Relaxed point defects in Ta10Ge6Si (P-31m)

Each is one defect in a periodic cell, named by the atoms that it adds and removes. Nearby atoms may have rearranged, and its site needn't be the most stable one. Unless it was free, the lattice is the bulk crystal's, which may come from another functional.

One interstitial He atom (Ge6HeSiTa10), relaxed in r2SCAN with the lattice free:
18
Lattice="-0.0288 0 -5.3751 -3.9211 -6.7735 -5.3959 -7.7558 0 5.3336" pbc="T T T"
He -4.686 -6.716 -7.942
Ge -8.66 -6.716 -6.726
Ta -6.028 -6.716 -6.657
Ge -1.536 -2.59 -6.718
Si -3.899 -6.716 -5.367
Ta -4.934 -4.853 -4.068
Ge -6.273 -2.573 -4.067
Ge -6.988 -6.716 -4.027
Ge -2.381 -4.085 -4.046
Ta -9.669 -6.716 -3.948
Ta -7.776 -4.445 -2.716
Ta -3.884 -2.213 -2.696
Ta -10.598 -4.93 -1.441
Ge -5.399 -4.068 -1.364
Ta -6.706 -1.728 -1.42
Ta -7.778 -4.458 -0.027
Ta -3.886 -2.2 -0.006
Ta -8.797 -1.805 1.287
